Relaxed crystal structures

Y2Pd2Pb (P4/mbm), relaxed in PBE:
{"group": "P4/mbm", "cell": {"a": 7.892, "c": 3.671}, "sites": [["Y", "4g", 0.1728, 0.6728, 0], ["Pd", "4h", 0.375, 0.875, 0.5], ["Pb", "2b", 0, 0, 0.5]]}

YPd2Pb (Fm-3m), relaxed in PBE:
{"group": "Fm-3m", "cell": {"a": 6.902}, "sites": [["Y", "4a", 0, 0, 0], ["Pb", "4b", 0.5, 0.5, 0.5], ["Pd", "8c", 0.25, 0.25, 0.25]]}

NaPd6Pb (Fm-3m), relaxed in PBE:
{"group": "Fm-3m", "cell": {"a": 8.131}, "sites": [["Pb", "4a", 0, 0, 0], ["Na", "4b", 0.5, 0.5, 0.5], ["Pd", "24d", 0, 0.25, 0.25]]}

Pd5Pt2Pb (P4/mmm), relaxed in PBE:
{"group": "P4/mmm", "cell": {"a": 4.033, "c": 8.019}, "sites": [["Pb", "1a", 0, 0, 0], ["Pd", "1c", 0.5, 0.5, 0], ["Pd", "4i", 0, 0.5, 0.2569], ["Pt", "1b", 0, 0, 0.5], ["Pt", "1d", 0.5, 0.5, 0.5]]}

ScPd2Pb (Fm-3m), relaxed in PBE:
{"group": "Fm-3m", "cell": {"a": 6.698}, "sites": [["Sc", "4a", 0, 0, 0], ["Pb", "4b", 0.5, 0.5, 0.5], ["Pd", "8c", 0.25, 0.25, 0.25]]}

Y5Pd2Pb (I4/mcm), relaxed in PBE:
{"group": "I4/mcm", "cell": {"a": 7.888, "c": 13.614}, "sites": [["Y", "4c", 0, 0, 0], ["Y", "16l", 0.1567, 0.6567, 0.1406], ["Pd", "8h", 0.3655, 0.8655, 0], ["Pb", "4a", 0, 0, 0.25]]}

Pd7Pb (P4/mmm), relaxed in PBE:
{"group": "P4/mmm", "cell": {"a": 4.076, "c": 7.846}, "sites": [["Pb", "1a", 0, 0, 0], ["Pd", "1c", 0.5, 0.5, 0], ["Pd", "4i", 0, 0.5, 0.2568], ["Pd", "1b", 0, 0, 0.5], ["Pd", "1d", 0.5, 0.5, 0.5]]}

RhPd8Pb (P4/m), relaxed in PBE:
{"group": "P4/m", "cell": {"a": 6.306, "c": 4.006}, "sites": [["Pb", "1a", 0, 0, 0], ["Rh", "1d", 0.5, 0.5, 0.5], ["Pd", "4j", 0.2046, 0.4052, 0], ["Pd", "4k", 0.306, 0.1064, 0.5]]}

RhPd8Pb (Amm2), relaxed in PBE:
{"group": "Amm2", "cell": {"a": 4.033, "b": 4, "c": 19.823}, "sites": [["Pb", "2a", 0, 0, 0], ["Pd", "2a", 0, 0, 0.2038], ["Pd", "2a", 0, 0, 0.3949], ["Pd", "2a", 0, 0, 0.6048], ["Pd", "2a", 0, 0, 0.7983], ["Pd", "2b", 0.5, 0, 0.5003], ["Pd", "2b", 0.5, 0, 0.1051], ["Rh", "2b", 0.5, 0, 0.2985], ["Pd", "2b", 0.5, 0, 0.7035], ["Pd", "2b", 0.5, 0, 0.8946]]}

Pd7Pt2Pb (Cmmm), relaxed in PBE:
{"group": "Cmmm", "cell": {"a": 3.989, "b": 19.947, "c": 4.056}, "sites": [["Pb", "2a", 0, 0, 0], ["Pd", "2c", 0.5, 0, 0.5], ["Pd", "4i", 0, 0.3947, 0], ["Pd", "4j", 0, 0.1033, 0.5], ["Pt", "4i", 0, 0.2029, 0], ["Pd", "4j", 0, 0.2991, 0.5]]}

Pd5Pt4Pb (Cmmm), relaxed in PBE:
{"group": "Cmmm", "cell": {"a": 3.991, "b": 20.116, "c": 4.032}, "sites": [["Pb", "2a", 0, 0, 0], ["Pd", "2c", 0.5, 0, 0.5], ["Pd", "4i", 0, 0.3959, 0], ["Pd", "4j", 0, 0.1037, 0.5], ["Pt", "4i", 0, 0.2024, 0], ["Pt", "4j", 0, 0.299, 0.5]]}
